Relaxed surfaces of In2ScTaAg2S8 (P2221)

Miller indices refer to the conventional cell with roughly a = 7.6 Å, b = 7.6 Å, c = 10.6 Å. A slab's termination, or an adsorbate's site, needn't be the most stable one. Unless it was free, the lattice is the bulk crystal's, which may come from another functional.

A (110) slab (8 Ag, 8 In, 32 S, 4 Sc and 4 Ta atoms), relaxed in r2SCAN+rVV10:
56
Lattice="10.4549 0 0 0 10.8135 0 0 0 25.3905" pbc="T T F"
S 5.386 1.209 8.181
S 7.74 9.397 8.231
Ag 1.066 10.673 8.313
S 10.147 1.763 8.471
S 0.376 6.769 8.452
S 2.758 9.074 8.613
In 7.754 0.993 8.837
S 2.518 4.206 8.808
S 7.905 4.371 8.806
S 4.926 6.743 8.753
In 5.307 9.538 8.783
Sc 0.012 4.323 8.892
Ta 2.616 6.49 9.169
Ag 9.239 8.245 9.845
Ag 4.155 2.426 9.92
Ta 7.77 4.315 11.067
In 0.059 1.468 11.258
S 7.945 1.735 11.269
S 10.234 4.099 11.337
Sc 5.279 6.724 11.319
S 5.134 9.281 11.307
In 2.607 9.626 11.264
S 5.425 4.118 11.384
S 2.661 6.746 11.442
S 7.841 6.69 11.397
S 0.053 9.674 11.461
S 2.588 1.373 11.566
Ag 6.413 0.226 12.411
Ag 1.185 5.299 12.979
S 7.815 4.152 13.824
S 5.281 6.665 13.929
S 7.889 9.593 13.948
S 0.197 1.407 14.006
S 2.613 9.649 13.994
S 5.006 1.426 14.054
S 2.717 3.79 14.121
In 5.286 4.058 14.133
In 7.834 6.713 14.126
S 10.362 7.058 14.083
Sc 0.051 9.615 14.071
Ta 2.542 1.21 14.323
Ag 9.383 3.099 15.47
Ag 4.012 8.093 15.545
Ta 7.843 9.849 16.221
Sc 5.239 1.202 16.498
S 2.678 1.155 16.584
S 7.746 1.319 16.582
In 2.526 4.533 16.554
In 0.08 6.801 16.608
S 10.153 9.596 16.638
S 7.986 7.265 16.777
S 4.919 3.762 16.919
S 5.604 9.569 16.939
Ag 6.293 5.665 17.077
S 0.159 4.316 17.209
S 2.512 6.942 17.16

A (110) slab with CO added as an adsorbate (8 Ag, 1 C, 8 In, 1 O, 32 S, 4 Sc and 4 Ta atoms), relaxed in r2SCAN+rVV10 with the first 28 atoms held:
58
Lattice="10.4549 0 0 0 10.8135 0 0 0 25.3905" pbc="T T F"
S 5.386 1.209 6.931
S 7.74 9.397 6.981
Ag 1.066 10.673 7.063
S 10.147 1.763 7.221
S 0.376 6.769 7.202
S 2.758 9.074 7.363
S 4.926 6.743 7.503
In 5.307 9.538 7.533
In 7.754 0.993 7.587
S 2.518 4.206 7.558
Sc 0.012 4.323 7.642
S 7.905 4.371 7.556
Ta 2.616 6.49 7.919
Ag 9.239 8.245 8.595
Ag 4.155 2.426 8.67
Ta 7.77 4.315 9.817
In 0.059 1.468 10.008
S 7.945 1.735 10.019
In 2.607 9.626 10.014
S 5.425 4.118 10.134
S 10.234 4.099 10.087
Sc 5.279 6.724 10.069
S 7.841 6.69 10.147
S 5.134 9.281 10.057
S 2.661 6.746 10.192
S 0.053 9.674 10.211
S 2.588 1.373 10.316
Ag 6.413 0.226 11.161
Ag 1.185 5.304 11.726
S 7.803 4.188 12.583
S 5.264 6.67 12.676
S 2.579 9.654 12.731
S 0.173 1.421 12.759
S 4.996 1.439 12.795
S 10.37 7.059 12.837
S 7.86 9.559 12.764
Sc 10.431 9.621 12.828
S 2.709 3.794 12.875
In 5.275 4.07 12.864
In 7.825 6.784 12.858
Ta 2.517 1.205 13.055
Ag 9.379 3.15 14.2
Ag 3.933 8.07 14.255
Ta 7.834 9.9 15.113
Sc 5.191 1.231 15.228
S 2.654 1.159 15.323
In 2.517 4.527 15.306
S 7.736 1.365 15.412
In 0.09 6.815 15.352
S 10.22 9.598 15.374
S 7.99 7.236 15.522
S 5.532 9.59 15.62
S 4.904 3.758 15.692
Ag 6.322 5.622 15.833
S 2.516 6.932 15.936
S 0.151 4.323 15.967
C 7.999 9.638 17.343
O 8.094 9.487 18.457

A (110) slab with CO added as an adsorbate (8 Ag, 1 C, 8 In, 1 O, 32 S, 4 Sc and 4 Ta atoms), relaxed in r2SCAN+rVV10 with the first 28 atoms held:
58
Lattice="10.4549 0 0 0 10.8135 0 0 0 25.3905" pbc="T T F"
S 5.386 1.209 6.931
S 7.74 9.397 6.981
Ag 1.066 10.673 7.063
S 10.147 1.763 7.221
S 0.376 6.769 7.202
S 2.758 9.074 7.363
S 4.926 6.743 7.503
In 5.307 9.538 7.533
In 7.754 0.993 7.587
S 2.518 4.206 7.558
Sc 0.012 4.323 7.642
S 7.905 4.371 7.556
Ta 2.616 6.49 7.919
Ag 9.239 8.245 8.595
Ag 4.155 2.426 8.67
Ta 7.77 4.315 9.817
In 0.059 1.468 10.008
S 7.945 1.735 10.019
In 2.607 9.626 10.014
S 5.425 4.118 10.134
S 10.234 4.099 10.087
Sc 5.279 6.724 10.069
S 7.841 6.69 10.147
S 5.134 9.281 10.057
S 2.661 6.746 10.192
S 0.053 9.674 10.211
S 2.588 1.373 10.316
Ag 6.413 0.226 11.161
Ag 1.181 5.301 11.73
S 7.817 4.145 12.579
S 5.29 6.665 12.678
S 2.618 9.643 12.749
S 7.896 9.61 12.705
S 0.215 1.408 12.756
S 5.007 1.426 12.811
S 10.362 7.062 12.834
Sc 0.06 9.627 12.82
S 2.715 3.787 12.862
In 5.285 4.052 12.877
In 7.841 6.704 12.871
Ta 2.571 1.204 13.088
Ag 9.37 3.066 14.225
Ag 3.991 8.06 14.288
Ta 7.857 9.834 14.977
Sc 5.243 1.177 15.305
In 2.519 4.519 15.289
S 2.659 1.153 15.353
S 7.749 1.302 15.4
In 0.086 6.792 15.355
S 10.167 9.588 15.388
S 8.001 7.27 15.538
S 4.926 3.786 15.628
S 5.614 9.524 15.671
Ag 6.279 5.7 15.819
S 2.512 6.926 15.925
S 0.153 4.306 15.952
C 5.2 1.164 17.723
O 5.219 1.131 18.846

A (110) slab with CO added as an adsorbate (8 Ag, 1 C, 8 In, 1 O, 32 S, 4 Sc and 4 Ta atoms), relaxed in r2SCAN+rVV10 with the first 28 atoms held:
58
Lattice="10.4549 0 0 0 10.8135 0 0 0 25.3905" pbc="T T F"
S 5.386 1.209 6.931
S 7.74 9.397 6.981
Ag 1.066 10.673 7.063
S 10.147 1.763 7.221
S 0.376 6.769 7.202
S 2.758 9.074 7.363
S 4.926 6.743 7.503
In 5.307 9.538 7.533
In 7.754 0.993 7.587
S 2.518 4.206 7.558
Sc 0.012 4.323 7.642
S 7.905 4.371 7.556
Ta 2.616 6.49 7.919
Ag 9.239 8.245 8.595
Ag 4.155 2.426 8.67
Ta 7.77 4.315 9.817
In 0.059 1.468 10.008
S 7.945 1.735 10.019
In 2.607 9.626 10.014
S 5.425 4.118 10.134
S 10.234 4.099 10.087
Sc 5.279 6.724 10.069
S 7.841 6.69 10.147
S 5.134 9.281 10.057
S 2.661 6.746 10.192
S 0.053 9.674 10.211
S 2.588 1.373 10.316
Ag 6.413 0.226 11.161
Ag 1.176 5.309 11.729
S 7.819 4.138 12.564
S 5.261 6.678 12.669
S 7.897 9.61 12.698
S 0.205 1.395 12.768
S 5.013 1.434 12.806
S 2.714 3.782 12.833
S 10.343 7.058 12.823
Sc 0.06 9.609 12.823
S 2.619 9.652 12.763
In 5.293 4.085 12.897
In 7.81 6.682 12.876
Ta 2.551 1.215 13.083
Ag 9.38 3.086 14.217
Ag 4.042 8.103 14.333
Ta 7.843 9.827 14.967
Sc 5.272 1.282 15.245
In 2.536 4.5 15.262
In 0.023 6.78 15.34
S 2.706 1.206 15.35
S 7.777 1.302 15.352
S 7.884 7.205 15.449
S 10.143 9.545 15.411
S 5.007 3.902 15.567
S 5.591 9.628 15.711
S 2.483 6.922 15.875
S 0.166 4.306 15.951
Ag 5.781 6.181 16.299
C 4.93 7.09 18.024
O 4.539 7.667 18.909

A (110) slab (8 Ag, 8 In, 32 S, 4 Sc and 4 Ta atoms), relaxed in HSE06+D4 with the first 28 atoms held:
56
Lattice="10.4549 0 0 0 10.8135 0 0 0 25.3905" pbc="T T F"
S 5.386 1.209 6.931
S 7.74 9.397 6.981
Ag 1.066 10.673 7.063
S 10.147 1.763 7.221
S 0.376 6.769 7.202
S 2.758 9.074 7.363
S 4.926 6.743 7.503
In 5.307 9.538 7.533
In 7.754 0.993 7.587
S 2.518 4.206 7.558
Sc 0.012 4.323 7.642
S 7.905 4.371 7.556
Ta 2.616 6.49 7.919
Ag 9.239 8.245 8.595
Ag 4.155 2.426 8.67
Ta 7.77 4.315 9.817
In 0.059 1.468 10.008
S 7.945 1.735 10.019
In 2.607 9.626 10.014
S 5.425 4.118 10.134
S 10.234 4.099 10.087
Sc 5.279 6.724 10.069
S 7.841 6.69 10.147
S 5.134 9.281 10.057
S 2.661 6.746 10.192
S 0.053 9.674 10.211
S 2.588 1.373 10.316
Ag 6.413 0.226 11.161
Ag 1.188 5.308 11.716
S 7.805 4.157 12.542
S 0.199 1.4 12.721
S 5.295 6.647 12.658
S 7.902 9.577 12.659
S 2.604 9.66 12.702
S 4.989 1.437 12.762
S 2.727 3.784 12.83
In 5.287 4.054 12.844
In 7.834 6.703 12.84
S 10.345 7.067 12.796
Sc 0.05 9.616 12.796
Ta 2.537 1.218 13.034
Ag 9.37 3.084 14.177
Ag 3.986 8.103 14.221
Ta 7.845 9.838 14.923
Sc 5.23 1.176 15.189
In 2.536 4.535 15.239
S 2.676 1.14 15.285
S 7.722 1.303 15.267
In 0.077 6.767 15.292
S 10.14 9.601 15.343
S 8.007 7.249 15.47
S 4.923 3.745 15.588
S 5.614 9.555 15.636
Ag 6.368 5.596 15.846
S 2.492 6.931 15.834
S 0.179 4.306 15.894

A (110) slab with CO added as an adsorbate (8 Ag, 1 C, 8 In, 1 O, 32 S, 4 Sc and 4 Ta atoms), relaxed in HSE06+D4 with the first 28 atoms held:
58
Lattice="10.4549 0 0 0 10.8135 0 0 0 25.3905" pbc="T T F"
S 5.386 1.209 6.931
S 7.74 9.397 6.981
Ag 1.066 10.673 7.063
S 10.147 1.763 7.221
S 0.376 6.769 7.202
S 2.758 9.074 7.363
S 4.926 6.743 7.503
In 5.307 9.538 7.533
In 7.754 0.993 7.587
S 2.518 4.206 7.558
Sc 0.012 4.323 7.642
S 7.905 4.371 7.556
Ta 2.616 6.49 7.919
Ag 9.239 8.245 8.595
Ag 4.155 2.426 8.67
Ta 7.77 4.315 9.817
In 0.059 1.468 10.008
S 7.945 1.735 10.019
In 2.607 9.626 10.014
S 5.425 4.118 10.134
S 10.234 4.099 10.087
Sc 5.279 6.724 10.069
S 7.841 6.69 10.147
S 5.134 9.281 10.057
S 2.661 6.746 10.192
S 0.053 9.674 10.211
S 2.588 1.373 10.316
Ag 6.413 0.226 11.161
Ag 1.189 5.311 11.712
S 7.793 4.192 12.55
S 0.176 1.411 12.726
S 5.278 6.653 12.655
S 7.872 9.54 12.725
S 2.572 9.664 12.694
S 4.98 1.448 12.757
S 2.719 3.787 12.836
In 5.277 4.067 12.832
In 7.825 6.77 12.826
S 10.353 7.065 12.802
Sc 10.436 9.617 12.801
Ta 2.513 1.212 13.02
Ag 9.375 3.133 14.153
Ag 3.913 8.078 14.186
Ta 7.833 9.886 15.056
Sc 5.19 1.211 15.174
In 2.527 4.537 15.243
S 2.659 1.147 15.277
In 0.086 6.789 15.292
S 10.204 9.604 15.33
S 7.72 1.342 15.355
S 8.007 7.228 15.474
S 4.908 3.748 15.609
S 5.545 9.583 15.578
S 0.172 4.317 15.904
Ag 6.379 5.573 15.852
S 2.495 6.928 15.865
C 8.003 9.618 17.301
O 8.095 9.471 18.409

A (110) slab with CO added as an adsorbate (8 Ag, 1 C, 8 In, 1 O, 32 S, 4 Sc and 4 Ta atoms), relaxed in HSE06+D4 with the first 28 atoms held:
58
Lattice="10.4549 0 0 0 10.8135 0 0 0 25.3905" pbc="T T F"
S 5.386 1.209 6.931
S 7.74 9.397 6.981
Ag 1.066 10.673 7.063
S 10.147 1.763 7.221
S 0.376 6.769 7.202
S 2.758 9.074 7.363
S 4.926 6.743 7.503
In 5.307 9.538 7.533
In 7.754 0.993 7.587
S 2.518 4.206 7.558
Sc 0.012 4.323 7.642
S 7.905 4.371 7.556
Ta 2.616 6.49 7.919
Ag 9.239 8.245 8.595
Ag 4.155 2.426 8.67
Ta 7.77 4.315 9.817
In 0.059 1.468 10.008
S 7.945 1.735 10.019
In 2.607 9.626 10.014
S 5.425 4.118 10.134
S 10.234 4.099 10.087
Sc 5.279 6.724 10.069
S 7.841 6.69 10.147
S 5.134 9.281 10.057
S 2.661 6.746 10.192
S 0.053 9.674 10.211
S 2.588 1.373 10.316
Ag 6.413 0.226 11.161
Ag 1.185 5.309 11.716
S 7.807 4.145 12.546
S 0.214 1.398 12.72
S 5.304 6.645 12.658
S 7.908 9.593 12.67
S 2.607 9.653 12.705
S 4.992 1.437 12.774
S 2.724 3.78 12.826
In 5.285 4.05 12.842
In 7.84 6.687 12.84
S 10.343 7.067 12.801
Sc 0.056 9.622 12.797
Ta 2.564 1.211 13.048
Ag 9.363 3.049 14.183
Ag 3.962 8.075 14.208
Ta 7.855 9.819 14.933
Sc 5.235 1.153 15.244
In 2.528 4.522 15.232
S 2.656 1.135 15.3
S 7.726 1.278 15.346
In 0.079 6.758 15.296
S 10.153 9.587 15.346
S 8.015 7.246 15.484
S 4.923 3.761 15.563
S 5.619 9.507 15.617
S 2.492 6.916 15.848
S 0.173 4.295 15.893
Ag 6.355 5.613 15.85
C 5.131 1.128 17.674
O 5.113 1.087 18.791
